Relaxed structures from a DFT study of anatase TiO2 with 1 Y for Ti and 1 F for O in 16 formula units; lowest arrangement found, stress-free

They can include metastable forms, forms that only their symmetry keeps from distorting, and reference structures, such as a clean host or a free molecule. Many lattices were held, and may come from another functional. Learned potentials proposed many of the starting structures, and made any amorphous part.

A crystal, started in the anatase structure (Ti15YO31F), relaxed in PBEsol with the lattice free:
{"group": "Pm", "cell": {"a": 7.595, "b": 7.55, "c": 9.782, "beta": 90.12}, "sites": [["F", "1a", 0.7502, 0, 0.7711], ["O", "1a", 0.0013, 0, 0.0404], ["O", "1a", 0.0027, 0, 0.4483], ["O", "1a", 0.2502, 0, 0.2895], ["O", "1a", 0.2508, 0, 0.702], ["O", "1a", 0.4983, 0, 0.4484], ["O", "1a", 0.5012, 0, 0.0408], ["O", "1a", 0.7502, 0, 0.2901], ["O", "1b", 0.0091, 0.5, 0.0369], ["O", "1b", 0.0158, 0.5, 0.438], ["O", "1b", 0.2494, 0.5, 0.2766], ["O", "1b", 0.2497, 0.5, 0.7009], ["O", "1b", 0.4838, 0.5, 0.4396], ["O", "1b", 0.4911, 0.5, 0.0372], ["O", "1b", 0.7504, 0.5, 0.272], ["O", "1b", 0.7509, 0.5, 0.7309], ["O", "2c", 0.002, 0.2476, 0.2007], ["O", "2c", 0.0026, 0.25, 0.7957], ["O", "2c", 0.2503, 0.249, 0.5432], ["O", "2c", 0.2513, 0.2451, 0.9536], ["O", "2c", 0.4982, 0.2478, 0.2011], ["O", "2c", 0.4989, 0.2507, 0.7957], ["O", "2c", 0.7507, 0.2166, 0.5714], ["O", "2c", 0.7509, 0.2561, 0.9642], ["Ti", "1a", 0.0045, 0, 0.2443], ["Ti", "1a", 0.2504, 0, 0.497], ["Ti", "1a", 0.4951, 0, 0.2446], ["Ti", "1a", 0.7506, 0, 0.4835], ["Ti", "1b", 0.2497, 0.5, 0.4927], ["Ti", "1b", 0.4874, 0.5, 0.2411], ["Ti", "1b", 0.9909, 0.5, 0.2402], ["Ti", "2c", 0.0067, 0.2499, 0.9994], ["Ti", "2c", 0.2507, 0.2504, 0.7478], ["Ti", "2c", 0.4978, 0.25, 0.9997], ["Ti", "2c", 0.7506, 0.2594, 0.7684], ["Y", "1b", 0.75, 0.5, 0.502]]}

A crystal, started in the anatase structure (Ti15YO31F), relaxed in r2SCAN+rVV10 with the lattice free:
{"group": "Pm", "cell": {"a": 7.603, "b": 7.559, "c": 9.767, "beta": 90.12}, "sites": [["F", "1a", 0.7501, 0, 0.7721], ["O", "1a", 0.0006, 0, 0.0401], ["O", "1a", 0.0027, 0, 0.4486], ["O", "1a", 0.2501, 0, 0.289], ["O", "1a", 0.2509, 0, 0.7022], ["O", "1a", 0.4982, 0, 0.4487], ["O", "1a", 0.5018, 0, 0.0404], ["O", "1a", 0.7502, 0, 0.2897], ["O", "1b", 0.0096, 0.5, 0.0364], ["O", "1b", 0.0158, 0.5, 0.4384], ["O", "1b", 0.2494, 0.5, 0.2762], ["O", "1b", 0.2497, 0.5, 0.7016], ["O", "1b", 0.4835, 0.5, 0.4397], ["O", "1b", 0.4904, 0.5, 0.0367], ["O", "1b", 0.7504, 0.5, 0.2707], ["O", "1b", 0.751, 0.5, 0.7318], ["O", "2c", 0.0024, 0.2476, 0.201], ["O", "2c", 0.0025, 0.2493, 0.7954], ["O", "2c", 0.2502, 0.249, 0.5428], ["O", "2c", 0.2512, 0.2446, 0.9539], ["O", "2c", 0.4978, 0.2478, 0.2014], ["O", "2c", 0.499, 0.2501, 0.7954], ["O", "2c", 0.7506, 0.2162, 0.5714], ["O", "2c", 0.7509, 0.2569, 0.9646], ["Ti", "1a", 0.0044, 0, 0.2444], ["Ti", "1a", 0.2504, 0, 0.4971], ["Ti", "1a", 0.495, 0, 0.2447], ["Ti", "1a", 0.7505, 0, 0.4838], ["Ti", "1b", 0.2495, 0.5, 0.4923], ["Ti", "1b", 0.488, 0.5, 0.2408], ["Ti", "1b", 0.9917, 0.5, 0.24], ["Ti", "2c", 0.0069, 0.2497, 0.9994], ["Ti", "2c", 0.2507, 0.2504, 0.7477], ["Ti", "2c", 0.4977, 0.2498, 0.9997], ["Ti", "2c", 0.7507, 0.2593, 0.7685], ["Y", "1b", 0.7498, 0.5, 0.5019]]}

A crystal, started in the anatase structure (Ti15YO31F), relaxed in LDA with the lattice free:
{"group": "Pm", "cell": {"a": 7.533, "b": 7.492, "c": 9.696, "beta": 90.06}, "sites": [["F", "1a", 0.7501, 0, 0.771], ["O", "1a", 0.0008, 0, 0.0404], ["O", "1a", 0.0023, 0, 0.4487], ["O", "1a", 0.2502, 0, 0.2895], ["O", "1a", 0.2505, 0, 0.702], ["O", "1a", 0.4984, 0, 0.4488], ["O", "1a", 0.5005, 0, 0.0405], ["O", "1a", 0.7502, 0, 0.2894], ["O", "1b", 0.0093, 0.5, 0.0366], ["O", "1b", 0.0154, 0.5, 0.4386], ["O", "1b", 0.2496, 0.5, 0.2773], ["O", "1b", 0.2498, 0.5, 0.7013], ["O", "1b", 0.4843, 0.5, 0.4393], ["O", "1b", 0.491, 0.5, 0.0367], ["O", "1b", 0.7499, 0.5, 0.2716], ["O", "1b", 0.7505, 0.5, 0.7317], ["O", "2c", 0.0021, 0.2478, 0.2012], ["O", "2c", 0.0022, 0.2495, 0.7954], ["O", "2c", 0.2502, 0.2491, 0.5428], ["O", "2c", 0.2507, 0.2451, 0.9537], ["O", "2c", 0.4981, 0.2479, 0.2013], ["O", "2c", 0.4986, 0.2499, 0.7954], ["O", "2c", 0.7504, 0.2169, 0.5715], ["O", "2c", 0.7506, 0.2557, 0.9649], ["Ti", "1a", 0.0045, 0, 0.2443], ["Ti", "1a", 0.2503, 0, 0.497], ["Ti", "1a", 0.4955, 0, 0.2445], ["Ti", "1a", 0.7504, 0, 0.4835], ["Ti", "1b", 0.2498, 0.5, 0.4921], ["Ti", "1b", 0.4937, 0.5, 0.2408], ["Ti", "1b", 0.9965, 0.5, 0.2405], ["Ti", "2c", 0.0054, 0.2498, 0.9994], ["Ti", "2c", 0.2504, 0.2505, 0.7476], ["Ti", "2c", 0.4967, 0.2499, 0.9995], ["Ti", "2c", 0.7504, 0.2589, 0.7682], ["Y", "1b", 0.7499, 0.5, 0.5024]]}
